Relaxed point defects in K2NbTaO6 (P4mm)

Each is one defect in a periodic cell, named by the atoms that it adds and removes. Nearby atoms may have rearranged, and its site needn't be the most stable one. Unless it was free, the lattice is the bulk crystal's, which may come from another functional.

One Ta vacancy (K16Nb8O48Ta7, charge -5), loosely relaxed in r2SCAN:
79
Lattice="-7.9648 -7.9648 0 7.9648 -7.9648 0 0 -7.9648 8.0915" pbc="T T T"
O 1.973 -5.974 0.147
O -0.037 -13.938 1.939
O -2.035 -11.938 1.949
O 1.944 -11.924 1.933
O -6.02 -7.988 1.932
O 5.93 -7.974 1.949
O -3.971 -5.973 1.929
Nb 2.032 -5.975 1.947
O -3.969 -13.938 2.017
Nb 2.033 -13.939 2.021
Nb -5.907 -9.956 2.045
O -3.985 -9.954 1.965
O -0.022 -9.958 1.969
Nb 2.057 -9.956 2.045
O 3.979 -9.958 1.966
O -2.028 -7.975 1.958
O 1.945 -7.993 2.017
O -0.038 -5.973 2.018
O -2.027 -3.973 1.958
O 1.945 -3.954 2.016
O -0.022 -1.989 1.968
Nb -1.956 -13.939 2.051
Nb -1.931 -9.958 2.07
Nb 6.034 -9.955 2.07
Nb -1.956 -5.975 2.053
O 1.978 -13.939 3.817
O -2.011 -13.938 3.981
O -5.979 -9.973 3.985
O -2 -9.959 3.997
O 5.965 -9.954 3.997
O 1.986 -9.94 3.986
O -1.976 -5.973 3.983
O 1.979 -5.974 4.031
K -3.993 -15.909 4.051
K -7.933 -11.966 4.052
K -3.993 -11.968 4.051
K 0.031 -7.947 4.052
K 0.133 -15.809 4.159
K 3.874 -15.811 4.162
K 0.133 -12.068 4.16
K 3.874 -12.067 4.163
O -3.963 -17.888 6.02
O -0.026 -17.948 6.021
O 1.987 -16.082 6.013
O -2.024 -15.951 6.005
Ta -5.976 -13.94 6.024
O -4.01 -13.938 5.997
O -0.154 -13.939 6.011
O 4.137 -13.939 6.006
O -5.982 -11.967 6.002
O -2.025 -11.927 6.006
O 6.002 -11.923 6.005
O 1.987 -11.794 6.013
O -3.962 -9.988 6.02
O -0.025 -9.93 6.02
O -1.962 -7.99 6.005
O 1.982 -7.948 6.002
O 0.01 -5.973 5.999
Ta -1.978 -17.922 6.117
Ta 2.009 -17.876 6.099
Ta -1.948 -13.94 6.108
Ta 5.928 -13.94 6.107
Ta -1.978 -9.956 6.117
Ta 2.01 -10.003 6.1
K 3.867 -15.802 7.945
K 3.867 -12.076 7.944
O -2.001 -17.919 8.03
K -3.993 -15.914 8.049
K 0.13 -15.814 7.955
O -5.991 -13.939 7.99
K 0.131 -12.065 7.954
K -3.994 -11.963 8.049
O -2.001 -9.959 8.03
K 0.023 -19.932 8.05
O 1.983 -17.948 8.056
O -2.022 -13.939 8.053
O 5.995 -13.938 8.052
O 1.983 -9.929 8.056
K 0.023 -7.946 8.05

One Ta vacancy (K16Nb8O48Ta7, charge -4, atomic moments summing to 0.9 μB), loosely relaxed in r2SCAN:
79
Lattice="-7.9648 -7.9648 0 7.9648 -7.9648 0 0 -7.9648 8.0915" pbc="T T T"
O 1.974 -5.974 0.147
O -0.04 -13.938 1.937
O -2.034 -11.937 1.948
O 1.945 -11.922 1.93
O -6.02 -7.991 1.93
O 5.931 -7.975 1.948
O -3.97 -5.973 1.926
Nb 2.031 -5.975 1.946
O -3.967 -13.938 2.019
Nb 2.033 -13.939 2.02
Nb -5.907 -9.955 2.046
O -3.986 -9.954 1.965
O -0.023 -9.958 1.968
Nb 2.057 -9.958 2.047
O 3.979 -9.958 1.966
O -2.027 -7.976 1.957
O 1.945 -7.996 2.019
O -0.041 -5.973 2.02
O -2.027 -3.972 1.957
O 1.945 -3.952 2.019
O -0.023 -1.99 1.967
Nb -1.957 -13.939 2.057
Nb -1.929 -9.958 2.076
Nb 6.035 -9.955 2.076
Nb -1.958 -5.975 2.055
O 1.979 -13.939 3.815
O -2.01 -13.939 3.988
K -7.93 -11.97 4.037
K -3.994 -11.972 4.034
O -5.978 -9.971 3.993
O -2.001 -9.957 4.005
O 5.965 -9.955 4.005
O 1.986 -9.943 3.994
K 0.035 -7.943 4.037
K 3.97 -7.941 4.035
O -1.979 -5.973 3.989
O 1.979 -5.974 4.039
K 0.133 -15.808 4.136
K 3.876 -15.811 4.128
K 0.133 -12.069 4.137
K 3.876 -12.067 4.129
O -0.023 -17.943 6.021
O 1.992 -16.074 6.015
O -2.02 -15.948 6.006
Ta -5.973 -13.939 6.023
O -4.007 -13.938 5.997
O -0.148 -13.939 6.012
O 4.13 -13.939 6.006
O -5.979 -11.963 6.004
O -2.021 -11.929 6.006
O 5.991 -11.927 6.006
O 1.992 -11.804 6.015
O -3.964 -9.978 6.018
O -0.023 -9.935 6.02
O 4 -9.934 6.018
O -1.974 -7.985 6.006
O 1.986 -7.949 6.004
O 0.01 -5.973 6
Ta -1.98 -17.917 6.116
Ta 2.007 -17.888 6.097
Ta -1.956 -13.94 6.11
Ta 5.949 -13.94 6.107
Ta -1.98 -9.961 6.116
Ta 2.007 -9.989 6.097
O -2.001 -17.92 8.021
O 1.982 -17.945 8.048
K 0.123 -15.814 7.979
K 3.869 -15.805 7.972
O -5.992 -13.939 7.983
O -2.022 -13.939 8.048
O 5.994 -13.939 8.044
K 0.123 -12.065 7.978
K 3.869 -12.073 7.971
O -2.002 -9.958 8.021
O 1.982 -9.933 8.048
K 0.024 -19.934 8.066
K -7.941 -15.908 8.066
K -3.995 -15.912 8.063
K -3.995 -11.966 8.063

One Nb vacancy (K16Nb7O48Ta8, charge -5), loosely relaxed in r2SCAN:
79
Lattice="-7.9648 -7.9648 0 7.9648 -7.9648 0 0 -7.9648 8.0915" pbc="T T T"
K 0.023 -7.949 0.01
K 3.971 -7.946 0.008
K 0.023 -3.996 0.01
K 3.971 -3.999 0.008
K 0.121 -15.811 0.085
K 0.121 -12.064 0.085
K 3.871 -12.061 0.082
K -4.094 -7.85 0.082
O 0.004 -5.97 1.949
O 3.97 -5.971 1.95
O -0.128 -13.936 1.959
O -2.025 -11.924 1.95
O 1.969 -11.822 1.962
O -3.963 -9.977 1.97
O -0.027 -9.935 1.974
O 4.001 -9.931 1.97
O -5.996 -8.087 1.963
O -1.979 -7.988 1.951
O 1.965 -7.955 1.955
O 5.939 -7.986 1.95
O -3.862 -5.971 1.957
Nb 1.99 -5.973 1.982
O -1.98 -3.957 1.952
O 1.966 -3.989 1.955
O -0.027 -2.009 1.974
Nb -1.915 -13.94 2.065
Nb -1.955 -9.958 2.077
Nb 2.032 -10.028 2.054
Nb 6.01 -9.956 2.077
Nb -5.933 -9.883 2.054
Nb -2.062 -5.975 2.063
K 0.13 -15.81 3.928
K 3.865 -15.805 3.931
K 0.129 -12.067 3.927
K 3.865 -12.072 3.93
O -2 -13.937 4.035
K -3.996 -11.965 3.997
O -5.978 -9.957 4.038
O -2.001 -9.956 4.013
O 1.987 -9.953 4.038
O 5.963 -9.954 4.013
K 0.026 -7.943 3.996
K 3.969 -7.946 3.997
O -1.995 -5.973 4.032
O 1.985 -5.972 3.968
K 0.026 -4.003 3.995
O 1.991 -13.937 4.206
O -0.013 -17.921 6.015
O -1.998 -15.936 6.001
O -3.965 -13.937 5.966
Ta 2.007 -13.939 6.013
O -5.984 -11.926 5.967
O -1.998 -11.939 6.001
O 5.962 -11.938 5.998
O -3.979 -9.956 6.015
O -0.013 -9.954 6.014
O 3.985 -9.954 6.014
O -2.003 -7.971 5.998
O 1.981 -7.984 5.965
O -0.025 -5.972 5.969
Ta -1.967 -17.921 6.108
Ta 2.018 -17.922 6.084
O 1.98 -15.953 6.074
Ta -5.955 -13.939 6.054
Ta -1.978 -13.938 6.09
O -0.027 -13.937 6.076
O 4.004 -13.937 6.073
Ta 5.988 -13.938 6.091
O 1.98 -11.922 6.074
Ta -1.967 -9.955 6.108
Ta 2.018 -9.955 6.084
O -5.977 -13.938 7.851
O -2 -17.919 8.011
O 1.986 -17.926 8.003
O -2.002 -13.937 8
O 5.976 -13.937 7.998
O -2 -9.956 8.01
O 1.985 -9.948 8.003
O 1.994 -13.937 8.058

One interstitial O atom (K16Nb8O49Ta8, charge -2), loosely relaxed in r2SCAN:
81
Lattice="-7.9648 -7.9648 0 7.9648 -7.9648 0 0 -7.9648 8.0915" pbc="T T T"
K -0.019 -7.964 0.012
K 3.944 -7.963 0.011
Nb 1.953 -14.25 1.948
Nb 1.953 -10.028 1.93
Nb -6.015 -9.652 1.947
Nb 1.957 -5.905 1.933
O 0.862 -15.931 1.989
Nb -1.977 -13.919 1.983
O -0.058 -13.766 2.007
O 3.998 -13.772 1.999
O -2.006 -11.945 2.005
O 1.972 -11.943 2.008
O -3.966 -10.127 1.998
O -0.015 -9.952 2.001
O 3.977 -9.96 2.002
Nb -2.079 -9.949 1.985
Nb 5.985 -9.949 1.984
O -4.921 -7.968 2
O -2.03 -7.968 2.007
O 1.983 -7.962 2.009
O 5.972 -7.966 2.007
Nb -2.075 -5.955 1.985
O -0.017 -5.983 2
O 3.975 -5.973 2.002
O -2.003 -3.988 2.005
O 1.97 -3.986 2.008
O -0.06 -2.165 2.009
O 1.974 -17.841 4.045
O 1.974 -14.018 4.042
K -4.039 -11.943 3.977
K -0.004 -11.949 3.978
K 3.926 -11.949 3.977
K -0.014 -7.964 3.954
K 3.94 -7.964 3.953
K -0.004 -3.978 3.977
O -5.992 -13.934 4.074
O -2.025 -13.931 4.058
O 5.964 -13.931 4.052
O -2 -9.965 4.051
O 1.974 -9.959 4.072
O 5.94 -9.964 4.059
K -0.142 -15.929 4.187
K 4.063 -15.928 4.192
Ta -2.024 -17.936 6.033
O -0.02 -17.933 6.047
Ta 1.957 -17.917 6.002
Ta -6.006 -13.941 5.985
Ta -2.024 -13.926 6.033
O -0.021 -13.925 6.046
Ta 1.957 -13.941 6.004
O 3.962 -13.924 6.044
Ta 5.941 -13.927 6.032
O 7.945 -13.927 6.049
O -4.003 -9.968 6.045
Ta -2.024 -9.971 6.031
O -0.02 -9.968 6.048
Ta 1.959 -9.953 5.981
O -2.015 -7.965 6.044
O 1.974 -7.965 6.031
O 1.971 -19.912 6.064
O -2.012 -15.93 6.05
O 1.97 -15.929 6.098
O -4.006 -13.922 6.053
O -2.01 -11.947 6.051
O 1.97 -11.945 6.062
O 5.954 -11.948 6.052
O 3.959 -9.973 6.055
K -3.911 -15.928 7.885
K -0.131 -7.964 7.874
O -2 -17.926 8.04
O 1.977 -17.926 8.032
O -2 -13.935 8.039
O 1.975 -13.932 8.03
O 5.944 -13.933 8.037
O -2.02 -9.962 8.037
K -0.003 -19.925 8.083
K 3.928 -19.923 8.084
O -5.997 -17.833 8.085
O -5.995 -14.026 8.086
K -0.003 -11.932 8.085
K 3.928 -11.937 8.085

One interstitial Ta atom (K16Nb8O48Ta9, charge +5), loosely relaxed in r2SCAN:
81
Lattice="-7.9648 -7.9648 0 7.9648 -7.9648 0 0 -7.9648 8.0915" pbc="T T T"
Nb 1.883 -13.741 1.769
Nb -6.08 -10.154 1.772
O -0.046 -13.725 1.94
O 0.004 -10.082 1.923
O 3.949 -9.857 1.943
O 3.948 -6.072 1.943
O 0.005 -5.85 1.923
O -0.045 -2.206 1.94
O -5.824 -11.976 1.956
O 5.728 -11.993 1.963
O -2.235 -11.903 1.963
O 2.143 -11.92 1.956
Nb 2.065 -9.891 1.996
O -1.912 -7.965 1.989
O 1.852 -7.966 1.992
O 6.011 -7.965 1.977
Nb 2.065 -6.042 1.999
O 1.352 -15.931 2.118
Nb -2 -13.927 2.093
Nb -1.857 -9.976 2.073
Nb 5.965 -9.983 2.093
Nb -1.856 -5.965 2.073
O 3.62 -14.555 2.359
O -4.343 -9.343 2.359
Ta 2.496 -15.934 3.557
O 1.82 -17.757 3.981
K -3.935 -15.932 4.047
O 1.821 -14.107 3.977
O -2.023 -13.907 3.999
K 4.006 -12.01 4.045
K -3.959 -11.89 4.045
O -1.88 -10.032 3.997
O 1.984 -9.961 3.97
O 5.94 -9.991 3.999
O 1.983 -5.972 3.971
O -1.881 -5.902 3.996
K -0.003 -19.88 4.069
K -0.003 -11.984 4.069
K 0.045 -7.967 4.067
K -0.359 -15.933 4.155
K -3.11 -7.967 4.281
O 2.183 -15.931 5.603
Ta -5.951 -13.961 5.943
Ta 2.014 -9.94 5.939
O -1.959 -19.892 6.046
O 4.016 -13.963 5.984
O -4.001 -13.903 6.005
O -1.959 -11.97 6.046
O 2.007 -11.987 5.965
O -5.957 -11.911 5.965
O 3.963 -9.995 6.006
O -3.95 -9.935 5.984
O 2.005 -7.967 5.986
Ta 2.001 -17.977 6.097
O -0.002 -17.851 6.085
O -2.075 -15.932 6.055
O -0.002 -14.013 6.086
O -7.911 -13.886 6.051
Ta 1.999 -13.888 6.095
O 0.054 -10.013 6.053
Ta -2.008 -17.918 6.157
Ta -2.01 -13.946 6.157
Ta 6.031 -13.89 6.183
Ta -1.932 -10.008 6.183
O -1.802 -7.966 6.181
K -0.033 -19.851 8.009
O 2.004 -17.832 8.001
K 4.063 -15.932 8.03
O 2.004 -14.029 8
O -5.922 -13.936 8.003
K -0.034 -12.014 8.01
K 4.009 -11.984 8.006
K -3.958 -11.916 8.005
O 2.043 -9.963 8.003
K -0.022 -7.967 8.038
O -1.991 -21.851 8.058
O -2.096 -17.916 8.071
K -3.976 -15.931 8.082
K -0.04 -15.932 8.068
O -2.096 -13.946 8.07
O -1.992 -10.011 8.058

One interstitial Nb atom (K16Nb9O48Ta8, charge +5), loosely relaxed in r2SCAN:
81
Lattice="-7.9648 -7.9648 0 7.9648 -7.9648 0 0 -7.9648 8.0915" pbc="T T T"
K -0.036 -7.965 0.034
O -6.081 -7.967 1.336
O 0.03 -14.086 1.751
Nb 2.176 -13.739 1.832
Nb -5.787 -10.155 1.833
O 0.029 -1.844 1.759
O 1.982 -7.964 1.908
O -1.915 -11.977 1.982
O -3.946 -9.953 2.01
O 0.045 -9.964 1.963
O 4.015 -9.863 1.99
O -1.948 -7.964 1.979
O 4.016 -6.064 1.994
O -3.948 -5.977 2.012
O 0.044 -5.962 1.964
O -1.918 -3.952 1.983
O -1.583 -15.929 2.145
Nb -2.038 -13.859 2.092
O -5.944 -11.982 2.098
O 2.02 -11.913 2.094
Nb 5.927 -10.036 2.092
Nb -1.899 -9.927 2.091
Nb 2.002 -9.889 2.106
Nb -1.901 -6.004 2.091
Nb 1.999 -6.041 2.105
Nb 0.429 -15.927 2.486
O 1.623 -17.346 3.592
O 1.622 -14.512 3.591
O -1.946 -17.906 4.009
K 3.942 -15.93 4.039
O -1.944 -13.952 4.009
O -1.983 -9.985 3.976
O 2.003 -9.902 3.994
O 2.002 -6.028 3.995
O -1.983 -5.944 3.976
K -0.005 -19.853 4.062
K -3.928 -15.93 4.116
K -0.005 -12.005 4.063
K 4.019 -11.953 4.075
K -3.946 -11.94 4.075
K -0.019 -7.965 4.083
K -0.218 -15.929 4.868
O 3.921 -13.948 5.935
O 1.976 -11.99 5.865
O -5.989 -11.902 5.866
O -4.043 -9.943 5.935
O -2.037 -7.964 5.929
Ta -5.989 -13.917 6.035
O -4.013 -13.893 6.015
O 5.923 -11.961 6.026
O -2.042 -11.931 6.025
O -0.017 -9.98 5.992
Ta 1.978 -9.981 6.036
O 3.951 -9.998 6.016
O 1.988 -7.963 6.042
O -0.017 -5.948 5.993
O -0.024 -17.982 6.145
O 1.96 -15.927 6.132
O -0.023 -13.876 6.146
Ta 5.944 -13.947 6.1
Ta -2.02 -9.949 6.099
Ta -2.05 -17.974 6.187
Ta 1.984 -17.928 6.232
O -2.139 -15.928 6.183
Ta -2.052 -13.886 6.189
Ta 1.983 -13.931 6.236
K -0.103 -7.964 7.703
O 2.02 -21.724 7.975
O 5.91 -17.864 8.003
K -3.939 -15.93 8.034
O 5.909 -13.994 8.003
K 4.042 -12.008 8.048
K -3.923 -11.885 8.047
O 2.017 -10.136 7.975
K -0.042 -19.932 8.058
O -2.042 -17.978 8.085
O 2.036 -18.007 8.073
K 4.011 -15.93 8.059
O -2.044 -13.88 8.086
O 2.038 -13.849 8.077
K -0.043 -11.926 8.06

O in place of one K atom (K15Nb8O49Ta8, charge +1), loosely relaxed in r2SCAN:
80
Lattice="-7.9648 -7.9648 0 7.9648 -7.9648 0 0 -7.9648 8.0915" pbc="T T T"
K 0.062 -11.996 0.034
K -4.008 -7.956 0.014
K 3.939 -4.02 0.027
Nb 6.047 -9.961 1.827
O -2.032 -11.931 1.941
O -5.979 -7.962 1.936
O 5.897 -7.956 1.898
O -0.018 -1.981 1.928
O -0.019 -13.919 1.957
O 1.96 -11.945 1.966
O -4.002 -9.952 2
O -0.034 -9.951 1.976
O 3.994 -9.949 2.041
O -2.037 -7.966 1.987
O 1.95 -7.966 1.954
O -3.997 -5.951 1.956
O -0.038 -5.959 1.953
O 3.962 -5.962 1.967
O 1.943 -3.973 1.964
Nb -1.915 -13.996 2.103
Nb 2.032 -13.965 2.102
O 5.941 -11.894 2.054
Nb -1.945 -10.006 2.075
Nb 2.059 -9.964 2.079
Nb -5.943 -9.936 2.127
Nb -1.948 -6.025 2.091
Nb 2.049 -5.968 2.062
K 3.951 -15.93 4.044
O -2.036 -13.852 4.001
O 2.01 -13.928 4.005
K -4.009 -11.954 4.031
K 0.053 -11.96 4.027
K 3.975 -11.962 4.029
K -7.94 -11.945 4.031
O -5.994 -9.974 4.027
O -1.998 -9.97 4.036
O 1.975 -9.96 4.002
K 0.046 -7.962 4.029
K 3.96 -7.961 4.019
O -2.006 -5.994 4.002
O 1.972 -5.977 3.99
O -1.825 -17.636 4.084
O -1.203 -16.334 4.401
O -1.83 -15.996 5.71
O -3.939 -17.902 6.014
O 1.977 -15.948 6.031
O -3.958 -14.006 6.006
O 3.982 -13.958 6.016
O -0.01 -13.898 6.009
O -5.943 -11.964 6.006
O 5.941 -11.968 5.96
O -2.009 -11.932 6.039
O 2.011 -11.948 6.002
O -3.975 -9.956 6.025
O -0.021 -9.972 6.037
Ta -1.986 -9.929 6.003
O -1.991 -7.982 6.023
O 1.981 -7.978 5.998
O -0.015 -5.973 6.014
O -0.016 -18.03 6.147
Ta 1.98 -17.916 6.12
Ta 1.99 -13.97 6.091
Ta 5.987 -13.996 6.125
Ta -5.945 -13.944 6.108
Ta -1.955 -13.818 6.071
Ta 2.011 -9.967 6.124
Ta -1.969 -18.086 6.213
O 2.014 -17.931 8.033
O -2.002 -14.021 7.964
O -5.98 -13.947 8.007
O 1.969 -13.941 8.006
O 5.964 -13.922 8.009
O -2.011 -9.971 8.014
O 2.002 -9.959 8.013
O -2.034 -17.874 8.056
K -7.909 -15.913 8.081
K 0.027 -15.925 8.087
K 3.947 -15.915 8.079
K -4.002 -11.972 8.09
K 0.05 -11.967 8.081

O in place of one K atom (K15Nb8O49Ta8, charge -1), loosely relaxed in r2SCAN:
80
Lattice="-7.9648 -7.9648 0 7.9648 -7.9648 0 0 -7.9648 8.0915" pbc="T T T"
K -3.965 -11.943 0.008
K 0.046 -11.94 0.008
K -3.963 -7.944 0.013
K 0.035 -7.942 0.007
O 5.964 -7.853 1.613
O 0.02 -13.854 1.938
O -5.998 -7.954 1.927
O 1.983 -7.955 1.949
O -2.017 -3.978 1.918
O 0.022 -2.067 1.856
O -2.021 -11.92 1.987
O 2.024 -11.923 1.956
O 0.01 -9.95 1.983
O -3.995 -9.931 2.003
O 4.033 -9.903 2.035
Nb 6.082 -9.884 1.958
O -2.001 -7.966 1.962
O -3.994 -5.981 1.968
O 0.001 -5.963 1.961
O 3.985 -5.959 1.966
Nb -1.93 -5.918 2.043
O 1.993 -3.972 1.955
Nb -1.895 -13.963 2.065
Nb 2.034 -13.967 2.097
Nb 2.076 -9.96 2.068
Nb -5.928 -9.937 2.1
Nb -1.922 -9.944 2.09
Nb 2.07 -5.963 2.056
O -1.625 -16.849 3.65
O -2 -13.965 3.994
O 2.009 -13.911 4.001
K -7.891 -11.961 4.039
K 0.031 -11.956 4.042
K 3.996 -11.951 4.039
K -3.946 -11.946 4.04
O -5.985 -9.959 4.01
O -1.977 -9.933 4.03
O 1.996 -9.942 3.995
K -3.954 -7.944 4.042
K 0.031 -7.939 4.038
O 2 -5.962 3.988
O -1.986 -5.943 3.983
K -4.002 -15.896 4.056
O 6.057 -10.265 4.093
O 2.016 -15.917 6.016
O -3.973 -13.919 6.003
O 0.01 -13.916 6.024
O 3.984 -13.924 6
O -5.963 -11.928 6.002
O -1.984 -11.937 6.002
O 2.001 -11.934 5.995
O 5.967 -11.921 6.021
O -3.974 -9.944 6.006
O 0.01 -9.944 6.028
O 4.003 -9.938 6.015
O 2.001 -7.951 5.998
O -1.984 -7.948 6.019
O 0.012 -5.952 5.999
O 0.011 -17.918 6.107
Ta 2.008 -17.887 6.098
O -2.028 -15.933 6.108
Ta -1.933 -13.97 6.077
Ta -5.931 -13.92 6.111
Ta 2.01 -13.949 6.087
Ta 6.007 -13.913 6.101
Ta -1.955 -9.954 6.08
Ta 2.042 -9.95 6.116
Ta -1.933 -17.906 6.198
O -1.982 -21.796 7.984
O 2.033 -17.908 8.024
K -7.902 -15.9 8.036
K 3.977 -15.9 8.035
O -5.963 -13.921 8.009
O -1.987 -13.927 8.003
O 1.996 -13.925 8.005
O -1.996 -9.942 8.015
O 2.027 -9.947 8.01
O -2.001 -17.942 8.072
K 0.037 -11.959 8.054
K -3.957 -11.947 8.07

O in place of one K atom (K15Nb8O49Ta8, charge -3), loosely relaxed in r2SCAN:
80
Lattice="-7.9648 -7.9648 0 7.9648 -7.9648 0 0 -7.9648 8.0915" pbc="T T T"
K -3.963 -11.939 0.007
K 0.013 -11.925 0.009
K 4.059 -11.879 0.042
K -3.95 -7.961 0.009
K 0.003 -7.968 0.008
O 5.66 -7.844 1.686
O 0.111 -2.264 1.704
O 0.001 -13.917 1.918
O -5.958 -7.965 1.901
O 1.977 -7.964 1.947
O -2.02 -11.968 1.958
O 1.989 -11.96 1.951
O 6.004 -11.933 2.043
O -4 -9.974 1.959
O 0 -9.973 1.972
O 3.998 -9.925 2.035
O -2.006 -7.969 1.98
O -3.996 -5.974 1.967
O 0.001 -5.982 1.964
O 3.957 -5.926 1.991
O 2.032 -4.004 1.957
Nb 2.007 -13.954 2.093
Nb -1.926 -13.929 2.09
Nb -5.955 -9.928 2.087
Nb -1.923 -9.896 2.051
Nb 2.146 -9.948 2.068
Nb 2.043 -5.95 2.069
Nb -1.953 -5.822 2.057
Nb 6.365 -9.552 2.379
O -0.557 -16.444 3.339
O -2.034 -13.924 4.014
O 1.993 -13.93 3.995
K 3.973 -11.969 4.034
K -3.948 -11.924 4.032
K 0.007 -11.929 4.025
O -5.966 -9.995 4.003
O -1.999 -9.964 3.994
O 1.999 -9.95 4.01
K -3.953 -7.967 4.024
K 0.005 -7.962 4.021
O -1.993 -5.965 4.013
O 1.975 -5.978 4.007
K -3.97 -15.917 4.058
K -7.952 -11.939 4.051
O 5.752 -10.16 4.155
O -0.007 -17.952 6.049
O 1.997 -15.933 6.004
O -3.987 -13.934 6.015
O -0.003 -13.931 6.021
O 3.966 -13.945 6.003
O -1.998 -11.961 6.008
O 1.978 -11.957 5.989
O -5.982 -11.95 5.999
O -4 -9.96 6.007
O 0.005 -9.951 5.998
O -2 -7.959 5.994
O 1.985 -7.958 6.002
O 0.001 -5.978 6.016
Ta -1.966 -17.918 6.086
Ta 1.984 -17.904 6.083
O -2.034 -15.932 6.053
Ta -1.944 -13.965 6.076
Ta 1.993 -13.96 6.087
Ta -5.938 -13.928 6.114
Ta 5.993 -13.931 6.106
O 5.968 -11.962 6.074
Ta -1.969 -9.957 6.145
Ta 2.018 -9.962 6.112
O 3.964 -9.956 6.082
O -1.994 -17.922 8.042
O 1.999 -17.924 8.003
K 3.936 -15.948 8.013
O -5.976 -13.933 8.012
O -2 -13.926 8.011
O 1.98 -13.949 7.995
O 5.973 -13.905 8.002
K -0.005 -11.989 8.028
O 2.02 -9.952 7.999
O -1.958 -9.915 7.991
K 0.018 -7.959 8.065

O in place of one K atom (K15Nb8O49Ta8, charge -2, atomic moments summing to 0.9 μB), loosely relaxed in r2SCAN:
80
Lattice="-7.9648 -7.9648 0 7.9648 -7.9648 0 0 -7.9648 8.0915" pbc="T T T"
K -3.983 -11.909 0.017
K 0.003 -11.896 0.006
K 4.005 -11.905 0.02
K -3.977 -7.961 0.013
K 3.988 -7.961 0.008
O 0.037 -1.97 1.205
O -5.962 -7.937 1.93
O 5.891 -7.949 1.93
O -0.012 -13.91 1.95
O 3.97 -13.874 1.978
O -2.027 -11.955 1.975
O 1.941 -11.942 1.969
O -4.036 -9.944 1.993
O -0.045 -9.931 1.985
O 3.978 -9.948 1.995
O -2.048 -7.923 1.972
O 1.963 -7.937 1.965
O -0.02 -5.989 1.97
O 3.958 -5.932 1.982
O -1.928 -3.918 2.009
O 1.88 -3.948 2.002
Nb -1.912 -13.94 2.106
Nb 2.029 -13.91 2.104
Nb -6.081 -9.878 2.141
Nb -2.001 -9.942 2.058
Nb 2.08 -9.918 2.059
Nb 6.205 -9.889 2.145
Nb -1.941 -5.945 2.071
Nb 2.046 -5.925 2.071
O -0.019 -17.544 3.118
K -3.972 -15.918 4.045
O -2.016 -13.921 4.014
O 1.999 -13.911 4.012
K -3.955 -11.918 4.049
K 0.008 -11.901 4.046
K 3.987 -11.919 4.044
O -2.012 -9.936 4.004
O 1.981 -9.936 4.002
K -3.97 -7.962 4.048
K 0.006 -7.974 4.046
O 1.977 -5.957 4.005
O -2.004 -5.948 4.004
K 0.012 -19.964 4.122
O -5.77 -9.99 4.075
O 5.78 -9.971 4.08
O -0.002 -17.932 6.024
O 2.002 -15.91 6.04
O -3.984 -13.923 6.014
O -0.005 -13.921 6.031
O 3.97 -13.926 6.017
O -5.975 -11.94 6.031
O -1.993 -11.941 6.006
O 1.98 -11.942 6
O 5.957 -11.94 6.035
O 3.974 -9.94 6.045
O -1.998 -7.941 6.01
O 1.983 -7.941 6.007
O -0.011 -5.952 6.027
Ta -1.976 -17.885 6.061
Ta 1.994 -17.89 6.07
O 3.984 -17.904 6.067
O -2.021 -15.907 6.052
Ta -5.937 -13.916 6.121
Ta -1.952 -13.945 6.096
Ta 1.997 -13.949 6.095
Ta 5.979 -13.914 6.125
O -0.007 -9.939 6.061
Ta 2.014 -9.948 6.138
Ta -1.989 -9.943 6.152
K 0.016 -23.751 8.004
O -5.87 -17.911 8.01
O -2.002 -17.904 8.026
O 1.983 -17.905 8.027
O 5.887 -17.904 8.026
O -5.97 -13.914 8.025
O -2.009 -13.906 8.024
O 1.985 -13.917 8.021
O 5.95 -13.923 8.03
K 0.009 -12.044 8.008
K 0.003 -15.944 8.09

O in place of one Ta atom (K16Nb8O49Ta7, charge -1), loosely relaxed in r2SCAN:
80
Lattice="-7.9648 -7.9648 0 7.9648 -7.9648 0 0 -7.9648 8.0915" pbc="T T T"
K 0.002 -11.943 0.004
K 3.986 -11.934 0.01
K -3.98 -7.979 0.007
K 0.003 -0.008 0.002
O 1.948 -7.918 1.857
O -3.959 -5.974 1.943
O 3.938 -5.974 1.917
O 1.945 -4.033 1.855
Nb -1.916 -13.944 2.038
O -0.023 -13.94 1.961
O -2.035 -11.952 1.962
O 1.966 -11.92 1.965
O -3.995 -9.983 1.971
O -0.021 -9.95 1.982
Nb 2.05 -9.965 2.032
Nb -5.915 -9.945 2.028
O 3.97 -9.935 1.973
O -5.997 -7.994 1.959
O -2.027 -7.97 1.96
O 5.928 -7.964 1.963
O 0.005 -5.977 1.971
O -2.025 -3.981 1.96
O -0.022 -1.998 1.982
Nb 2.061 -13.937 2.104
Nb -1.942 -9.965 2.086
Nb 6.023 -9.959 2.086
Nb -1.947 -5.98 2.079
Nb 2.033 -5.973 2.192
O 1.964 -13.946 3.886
K -3.949 -15.949 4.036
O -5.932 -13.934 4.022
O -1.953 -13.94 4.026
K -3.948 -11.93 4.035
O -5.976 -10.038 3.973
O -2.001 -9.964 4.006
O 5.964 -9.954 4.006
O 1.987 -9.871 3.972
O -1.966 -5.976 3.991
K -0.004 -19.901 4.05
K 0.094 -15.901 4.089
K 3.902 -15.86 4.143
K 0.097 -11.985 4.093
K 3.899 -12.024 4.144
K -0.003 -7.978 4.052
O -0.007 -17.984 6.019
O -3.947 -17.841 6.017
O 1.967 -16.094 6.033
O -5.943 -15.871 5.997
O -1.88 -15.892 6.004
O -3.961 -13.935 6.028
O -5.94 -11.991 5.998
O -1.877 -11.987 6.004
O 5.992 -11.929 6.016
O 1.979 -11.781 6.028
O -3.949 -10.03 6.017
O -0.007 -9.897 6.019
O -1.966 -7.985 6.015
O 0.025 -5.965 5.987
Ta -1.97 -17.945 6.119
Ta 2.013 -17.929 6.089
Ta -2.131 -13.94 6.102
O 0.224 -13.943 6.116
O 4.088 -13.944 6.055
Ta 5.872 -13.94 6.122
Ta 2.013 -9.965 6.09
Ta -1.967 -9.934 6.118
Ta -6.074 -13.944 6.165
O 1.515 -13.992 6.456
O 1.714 -13.944 7.743
O 1.986 -17.982 8.039
O -5.979 -17.863 8.041
O -2.002 -17.919 8.025
K 3.921 -15.883 8.01
O -5.993 -13.934 8.022
O -1.971 -13.94 8.006
K 3.918 -12 8.008
O -2.002 -9.963 8.024
O -1.955 -21.906 8.06
K -0.011 -15.983 8.073
K -0.007 -11.901 8.069
